Relaxed structures from a DFT study of SiH2CH3 adsorbed on Si-terminated tetragonal MoSi2(112)

They can include metastable forms and reference structures, such as a clean host or a free molecule. Learned potentials proposed many of the starting structures, and made any amorphous part.

A slab (CH5Mo24Si61), relaxed in rev-vdW-DF2 with the first 48 atoms held:
91
Lattice="12.8556 0 0 -3.222 9.6417 0 0 0 25" pbc="T T F"
Si 3.178 3.18 6
Si 9.606 3.18 6
Si -0.039 6.394 6
Si 6.389 6.394 6
Si 3.172 9.608 6
Si 9.6 9.608 6
Si 5.609 2.397 6.673
Si 12.036 2.397 6.673
Si 2.392 5.611 6.673
Si 8.82 5.611 6.673
Si -0.825 8.825 6.673
Si 5.603 8.825 6.673
Mo 1.581 1.583 7.321
Mo 8.009 1.583 7.321
Mo 4.793 4.797 7.321
Mo 11.22 4.797 7.321
Mo 1.576 8.011 7.321
Mo 8.004 8.011 7.321
Si 3.982 0.769 7.968
Si 10.41 0.769 7.968
Si 0.765 3.983 7.968
Si 7.193 3.983 7.968
Si 3.977 7.197 7.968
Si 10.404 7.197 7.968
Si 3.196 3.199 8.641
Si 9.624 3.199 8.641
Si -0.02 6.413 8.641
Si 6.407 6.413 8.641
Si 3.191 9.627 8.641
Si 9.619 9.627 8.641
Mo 5.597 2.385 9.289
Mo 12.024 2.385 9.289
Mo 2.38 5.599 9.289
Mo 8.808 5.599 9.289
Mo -0.836 8.813 9.289
Mo 5.591 8.813 9.289
Si 1.57 1.571 9.937
Si 7.997 1.571 9.937
Si 4.781 4.785 9.937
Si 11.209 4.785 9.937
Si 1.564 7.999 9.937
Si 7.992 7.999 9.937
Si 4 0.787 10.609
Si 10.428 0.787 10.609
Si 0.784 4.001 10.609
Si 7.212 4.001 10.609
Si 3.995 7.215 10.609
Si 10.423 7.215 10.609
Mo 3.191 3.19 11.26
Mo 9.613 3.196 11.259
Mo -0.029 6.404 11.263
Mo 6.401 6.406 11.262
Mo 3.185 9.618 11.264
Mo 9.621 9.615 11.255
Si 5.612 2.402 11.847
Si 12.042 2.401 11.845
Si 2.389 5.617 11.848
Si 8.815 5.62 11.847
Si -0.828 8.833 11.848
Si 5.608 8.827 11.87
Si 1.589 1.571 12.733
Si 8.027 1.563 12.745
Si 4.802 4.783 12.727
Si 11.227 4.783 12.723
Si 1.585 7.999 12.731
Si 8 8.013 12.755
Mo 10.453 0.801 13.14
Mo 4.027 0.806 13.167
Mo 0.806 4.021 13.173
Mo 7.234 4.025 13.175
Mo -2.414 7.232 13.169
Mo 4.011 7.229 13.162
Si 9.646 3.136 13.858
Si 3.216 3.15 13.857
Si -0.002 6.361 13.861
Si 6.406 6.383 13.851
Si 3.232 9.567 13.86
Si 9.635 9.581 13.857
Si -0.665 2.315 14.312
Si 5.808 2.309 14.317
Si 2.609 5.523 14.319
Si 9.025 5.513 14.317
Si -0.614 8.729 14.318
Si 5.815 8.719 14.465
H 9.033 1.772 16.822
Si 5.866 8.922 16.812
H 7.402 1.102 17.074
H 7.296 8.742 17.227
C 8.465 0.979 17.332
H 5.048 7.839 17.448
H 8.575 1.119 18.418

A slab (CH5Mo24Si61), relaxed in rev-vdW-DF2 with the first 48 atoms held:
91
Lattice="12.8556 0 0 -3.222 9.6417 0 0 0 25" pbc="T T F"
Si 3.178 3.18 6
Si 9.606 3.18 6
Si -0.039 6.394 6
Si 6.389 6.394 6
Si 3.172 9.608 6
Si 9.6 9.608 6
Si 5.609 2.397 6.673
Si 12.036 2.397 6.673
Si 2.392 5.611 6.673
Si 8.82 5.611 6.673
Si -0.825 8.825 6.673
Si 5.603 8.825 6.673
Mo 1.581 1.583 7.321
Mo 8.009 1.583 7.321
Mo 4.793 4.797 7.321
Mo 11.22 4.797 7.321
Mo 1.576 8.011 7.321
Mo 8.004 8.011 7.321
Si 3.982 0.769 7.968
Si 10.41 0.769 7.968
Si 0.765 3.983 7.968
Si 7.193 3.983 7.968
Si 3.977 7.197 7.968
Si 10.404 7.197 7.968
Si 3.196 3.199 8.641
Si 9.624 3.199 8.641
Si -0.02 6.413 8.641
Si 6.407 6.413 8.641
Si 3.191 9.627 8.641
Si 9.619 9.627 8.641
Mo 5.597 2.385 9.289
Mo 12.024 2.385 9.289
Mo 2.38 5.599 9.289
Mo 8.808 5.599 9.289
Mo -0.836 8.813 9.289
Mo 5.591 8.813 9.289
Si 1.57 1.571 9.937
Si 7.997 1.571 9.937
Si 4.781 4.785 9.937
Si 11.209 4.785 9.937
Si 1.564 7.999 9.937
Si 7.992 7.999 9.937
Si 4 0.787 10.609
Si 10.428 0.787 10.609
Si 0.784 4.001 10.609
Si 7.212 4.001 10.609
Si 3.995 7.215 10.609
Si 10.423 7.215 10.609
Mo 3.185 3.196 11.259
Mo 9.618 3.19 11.261
Mo -0.026 6.406 11.262
Mo 6.399 6.404 11.263
Mo 3.193 9.615 11.255
Mo 9.613 9.618 11.263
Si 5.614 2.402 11.845
Si 12.038 2.403 11.847
Si 2.388 5.62 11.847
Si 8.817 5.617 11.848
Si 5.599 8.833 11.848
Si -0.819 8.826 11.87
Si 1.6 1.564 12.74
Si 8.017 1.571 12.734
Si 4.799 4.782 12.723
Si 11.231 4.784 12.728
Si 8.012 7.999 12.729
Si 1.573 8.014 12.755
Mo 4.024 0.801 13.142
Mo 10.455 0.806 13.168
Mo 0.806 4.025 13.176
Mo 7.233 4.021 13.173
Mo 4.014 7.233 13.169
Mo 10.438 7.229 13.161
Si -0.022 6.388 13.85
Si 3.216 3.136 13.861
Si 9.645 3.148 13.858
Si 6.426 6.36 13.861
Si -3.196 9.565 13.859
Si 3.208 9.581 13.857
Si -0.607 2.299 14.317
Si 5.761 2.317 14.31
Si 2.598 5.513 14.316
Si 9.04 5.52 14.317
Si 5.815 8.729 14.318
Si -0.62 8.734 14.467
Si -0.661 8.814 16.819
H 2.008 0.508 17.216
H 10.133 7.472 17.208
H -1.276 6.439 17.252
H 0.76 8.743 17.291
C -1.681 7.416 17.557
H -1.677 7.465 18.656

A slab (CH5Mo24Si61), relaxed in rev-vdW-DF2 with the first 48 atoms held:
91
Lattice="12.8556 0 0 -3.222 9.6417 0 0 0 25" pbc="T T F"
Si 3.178 3.18 6
Si 9.606 3.18 6
Si -0.039 6.394 6
Si 6.389 6.394 6
Si 3.172 9.608 6
Si 9.6 9.608 6
Si 5.609 2.397 6.673
Si 12.036 2.397 6.673
Si 2.392 5.611 6.673
Si 8.82 5.611 6.673
Si -0.825 8.825 6.673
Si 5.603 8.825 6.673
Mo 1.581 1.583 7.321
Mo 8.009 1.583 7.321
Mo 4.793 4.797 7.321
Mo 11.22 4.797 7.321
Mo 1.576 8.011 7.321
Mo 8.004 8.011 7.321
Si 3.982 0.769 7.968
Si 10.41 0.769 7.968
Si 0.765 3.983 7.968
Si 7.193 3.983 7.968
Si 3.977 7.197 7.968
Si 10.404 7.197 7.968
Si 3.196 3.199 8.641
Si 9.624 3.199 8.641
Si -0.02 6.413 8.641
Si 6.407 6.413 8.641
Si 3.191 9.627 8.641
Si 9.619 9.627 8.641
Mo 5.597 2.385 9.289
Mo 12.024 2.385 9.289
Mo 2.38 5.599 9.289
Mo 8.808 5.599 9.289
Mo -0.836 8.813 9.289
Mo 5.591 8.813 9.289
Si 1.57 1.571 9.937
Si 7.997 1.571 9.937
Si 4.781 4.785 9.937
Si 11.209 4.785 9.937
Si 1.564 7.999 9.937
Si 7.992 7.999 9.937
Si 4 0.787 10.609
Si 10.428 0.787 10.609
Si 0.784 4.001 10.609
Si 7.212 4.001 10.609
Si 3.995 7.215 10.609
Si 10.423 7.215 10.609
Mo 3.199 3.187 11.255
Mo 9.618 3.19 11.264
Mo -0.031 6.41 11.259
Mo 6.402 6.404 11.261
Mo 3.182 9.618 11.263
Mo 9.612 9.62 11.262
Si 5.605 2.405 11.848
Si 2.397 5.615 11.845
Si 8.823 5.616 11.847
Si -0.829 8.834 11.847
Si 5.6 8.831 11.848
Si 12.041 2.4 11.87
Si 8.018 1.571 12.731
Si 4.801 4.785 12.733
Si 11.238 4.777 12.745
Si 1.583 7.997 12.723
Si 8.013 7.997 12.727
Si 1.578 1.586 12.755
Mo 0.808 4.015 13.14
Mo 4.019 0.804 13.169
Mo 10.444 0.801 13.162
Mo 7.238 4.02 13.167
Mo -2.411 7.239 13.175
Mo 4.017 7.235 13.173
Si 9.665 3.14 13.86
Si 3.213 3.153 13.857
Si 0.001 6.35 13.859
Si 6.427 6.364 13.857
Si 3.209 9.575 13.861
Si 9.617 9.597 13.851
Si 5.818 2.302 14.318
Si 2.546 5.529 14.312
Si 9.019 5.523 14.317
Si -0.62 8.727 14.317
Si 5.819 8.738 14.319
Si -0.607 2.291 14.465
Si -0.558 2.495 16.812
H -0.641 4.986 16.818
H 10.593 4.298 17.077
H 0.873 2.329 17.227
C -1.198 4.188 17.332
H 11.489 1.405 17.448
H -1.086 4.331 18.416

A slab (CH5Mo24Si61), relaxed in rev-vdW-DF2 with the first 48 atoms held:
91
Lattice="12.8556 0 0 -3.222 9.6417 0 0 0 25" pbc="T T F"
Si 3.178 3.18 6
Si 9.606 3.18 6
Si -0.039 6.394 6
Si 6.389 6.394 6
Si 3.172 9.608 6
Si 9.6 9.608 6
Si 5.609 2.397 6.673
Si 12.036 2.397 6.673
Si 2.392 5.611 6.673
Si 8.82 5.611 6.673
Si -0.825 8.825 6.673
Si 5.603 8.825 6.673
Mo 1.581 1.583 7.321
Mo 8.009 1.583 7.321
Mo 4.793 4.797 7.321
Mo 11.22 4.797 7.321
Mo 1.576 8.011 7.321
Mo 8.004 8.011 7.321
Si 3.982 0.769 7.968
Si 10.41 0.769 7.968
Si 0.765 3.983 7.968
Si 7.193 3.983 7.968
Si 3.977 7.197 7.968
Si 10.404 7.197 7.968
Si 3.196 3.199 8.641
Si 9.624 3.199 8.641
Si -0.02 6.413 8.641
Si 6.407 6.413 8.641
Si 3.191 9.627 8.641
Si 9.619 9.627 8.641
Mo 5.597 2.385 9.289
Mo 12.024 2.385 9.289
Mo 2.38 5.599 9.289
Mo 8.808 5.599 9.289
Mo -0.836 8.813 9.289
Mo 5.591 8.813 9.289
Si 1.57 1.571 9.937
Si 7.997 1.571 9.937
Si 4.781 4.785 9.937
Si 11.209 4.785 9.937
Si 1.564 7.999 9.937
Si 7.992 7.999 9.937
Si 4 0.787 10.609
Si 10.428 0.787 10.609
Si 0.784 4.001 10.609
Si 7.212 4.001 10.609
Si 3.995 7.215 10.609
Si 10.423 7.215 10.609
Mo 3.185 3.196 11.258
Mo 9.618 3.19 11.261
Mo -0.027 6.406 11.261
Mo 6.399 6.404 11.262
Mo 3.193 9.615 11.254
Mo 9.613 9.618 11.264
Si 5.614 2.401 11.846
Si 12.038 2.403 11.847
Si 2.388 5.621 11.848
Si 8.816 5.617 11.848
Si 5.6 8.832 11.848
Si -0.818 8.826 11.868
Si 1.6 1.564 12.741
Si 8.018 1.572 12.733
Si 4.798 4.782 12.724
Si 11.231 4.784 12.728
Si 8.012 7.999 12.731
Si 1.571 8.013 12.759
Mo 4.023 0.802 13.141
Mo 10.455 0.806 13.168
Mo 0.806 4.025 13.175
Mo 7.234 4.021 13.173
Mo -2.417 7.229 13.162
Mo 4.014 7.232 13.169
Si 3.216 3.138 13.86
Si 9.645 3.149 13.857
Si -0.023 6.389 13.851
Si 6.426 6.361 13.861
Si -3.197 9.567 13.86
Si 3.208 9.583 13.853
Si -0.613 2.304 14.317
Si 5.759 2.32 14.312
Si 2.594 5.517 14.319
Si 9.04 5.521 14.318
Si 5.813 8.729 14.319
Si -0.638 8.74 14.466
Si -0.545 8.84 16.819
H 4.978 0.137 16.985
H 1.795 7.998 17.018
H 1.957 0.439 17.258
H -1.25 7.652 17.399
C 1.251 8.885 17.38
H 1.318 8.908 18.477

A slab (CH5Mo24Si61), relaxed in rev-vdW-DF2 with the first 48 atoms held:
91
Lattice="12.8556 0 0 -3.222 9.6417 0 0 0 25" pbc="T T F"
Si 3.178 3.18 6
Si 9.606 3.18 6
Si -0.039 6.394 6
Si 6.389 6.394 6
Si 3.172 9.608 6
Si 9.6 9.608 6
Si 5.609 2.397 6.673
Si 12.036 2.397 6.673
Si 2.392 5.611 6.673
Si 8.82 5.611 6.673
Si -0.825 8.825 6.673
Si 5.603 8.825 6.673
Mo 1.581 1.583 7.321
Mo 8.009 1.583 7.321
Mo 4.793 4.797 7.321
Mo 11.22 4.797 7.321
Mo 1.576 8.011 7.321
Mo 8.004 8.011 7.321
Si 3.982 0.769 7.968
Si 10.41 0.769 7.968
Si 0.765 3.983 7.968
Si 7.193 3.983 7.968
Si 3.977 7.197 7.968
Si 10.404 7.197 7.968
Si 3.196 3.199 8.641
Si 9.624 3.199 8.641
Si -0.02 6.413 8.641
Si 6.407 6.413 8.641
Si 3.191 9.627 8.641
Si 9.619 9.627 8.641
Mo 5.597 2.385 9.289
Mo 12.024 2.385 9.289
Mo 2.38 5.599 9.289
Mo 8.808 5.599 9.289
Mo -0.836 8.813 9.289
Mo 5.591 8.813 9.289
Si 1.57 1.571 9.937
Si 7.997 1.571 9.937
Si 4.781 4.785 9.937
Si 11.209 4.785 9.937
Si 1.564 7.999 9.937
Si 7.992 7.999 9.937
Si 4 0.787 10.609
Si 10.428 0.787 10.609
Si 0.784 4.001 10.609
Si 7.212 4.001 10.609
Si 3.995 7.215 10.609
Si 10.423 7.215 10.609
Mo 3.191 3.19 11.261
Mo 9.613 3.196 11.258
Mo -0.029 6.404 11.262
Mo 6.401 6.406 11.261
Mo 3.185 9.618 11.264
Mo 9.621 9.615 11.254
Si 5.611 2.403 11.847
Si 12.041 2.401 11.846
Si 2.389 5.617 11.848
Si 8.815 5.621 11.848
Si -0.828 8.832 11.848
Si 5.61 8.826 11.869
Si 1.59 1.572 12.733
Si 8.027 1.564 12.741
Si 4.803 4.784 12.728
Si 11.226 4.782 12.724
Si 1.585 7.999 12.73
Si 7.999 8.013 12.759
Mo 10.451 0.802 13.142
Mo 4.027 0.806 13.168
Mo 0.806 4.021 13.173
Mo 7.234 4.024 13.175
Mo -2.414 7.232 13.169
Mo 4.011 7.229 13.162
Si 3.217 3.149 13.857
Si 9.644 3.138 13.86
Si -0.002 6.361 13.86
Si 6.405 6.39 13.851
Si 3.231 9.568 13.86
Si 9.636 9.583 13.853
Si -0.669 2.319 14.312
Si 5.814 2.305 14.317
Si 2.612 5.521 14.318
Si 9.021 5.517 14.319
Si -0.615 8.729 14.319
Si 5.788 8.741 14.467
Si 5.875 8.841 16.819
H 11.408 0.112 16.995
H 8.204 7.973 17.029
H 8.39 0.448 17.255
H 5.154 7.662 17.398
C 7.669 8.866 17.388
H 7.731 8.888 18.486
